Computed properties of Cs2LiInF6 (P-3m1)

This crystal was built from Cs2LiRhF6 (P-3m1; itself a constructed crystal) by replacing Rh by In.

How was it computed?
Our DFT code relaxed the cell in r2SCAN, with our DFT code's soft PAW datasets, plane waves to 500 eV, Gaussian smearing of 0.02 eV. That geometry also served for the hybrid HSE06 (VASP). A copy was also relaxed with PBEsol (our DFT code).

Computing times, on virtual CPUs of a shared AMD EPYC server
Method | k-points | One run
r2SCAN (our DFT code) | 5×5×5 | 26 s on 1 CPU
PBEsol (our DFT code) | 5×5×5 | 15 s on 1 CPU
r2SCAN+D3(BJ) (our DFT code) | 5×5×5 | 16 s on 1 CPU
DSH (VASP) | 3×3×3 | not given
HSE06 (VASP) | 3×3×3 | not given
HSE06+BSE (VASP) | 4×4×4 | not given
One run is the wall time to compute the 10-atom cell from scratch, at fixed geometry with those k-points, plus any analysis of its bands, orbitals and charges, which differs between methods. One run of DSH (VASP) leaves out the run for its permittivity. Semilocal runs correct the energies, forces and stresses of HSE06 (VASP) for a coarse k-mesh, and a single run's time leaves them out. The time of a method with +BSE in its name includes its semilocal bands and screening, but not the run whose gap it borrows.

The HSE06 k-mesh is coarse, which can put its gap about 0.05 eV off.

Where are the atoms?
The crystal is trigonal (P-3m1). Its primitive cell in extended XYZ format, in Å:
10
Lattice="6.3056 0 0 -3.1528 5.4608 0 0 0 5.3355" pbc="T T T"
Li 0 0 0
F 1.371 0.792 4.014
F 1.782 4.669 1.321
F 4.934 0.792 4.014
F -1.782 4.669 1.321
F 3.153 3.878 4.014
F 0 1.583 1.321
In 0 0 2.668
Cs 3.153 1.82 1.075
Cs 0 3.641 4.261

What does the calculation predict?
Property | r2SCAN | HSE06 | PBEsol
Band gap (eV) | 6.54 | 7.81 | 5.58
Formation energy (eV/atom) | −2.987 | n/a | −2.740
Volume per atom (Å³) | 18.37 | n/a | 18.24
Mean static permittivity | 8.3 | n/a | 10.1
Bulk modulus (GPa) | n/a | n/a | 23
Harmonic-mean electron mass (m_e) | 0.591 | 0.558 | 0.581

In r2SCAN the gap is nearly direct; the valence edge is mainly F p; the conduction edge is mainly Cs s and In s. The hybrid DSH in the program VASP disagrees on the band gap, giving 11.56 eV. LDA in the program GPAW disagrees on the volume per atom, giving 16.66 Å³. Excitons were added by the Bethe-Salpeter equation (HSE06+BSE, in VASP), on r2SCAN bands moved rigidly to the gap of HSE06. In tests, such excitons' binding energies lay 10 to 90% above those of published calculations. The ions are held still. In a polar crystal their screening weakens the real binding, at times severalfold if it is well under 1 eV. The equation's k-mesh and limited bands can put its refractive index 5% off, or 10% near the absorption edge. HSE06's gap is often 1 to 3 eV too narrow in a wide-gap crystal, and about 1 eV in a thin film, which puts the excitons too low by as much, and an index up to 15% too high. In HSE06+BSE, the lowest direct exciton's binding energy is 2.49 eV, the lowest bright exciton's energy is 5.68 eV and the mean refractive index at 589 nm is 1.55. The binding energy counts from the smallest direct gap, and that exciton is dark or weak.

What is known of its stability?
At 0 K, r2SCAN finds no imaginary vibration at the zone centre.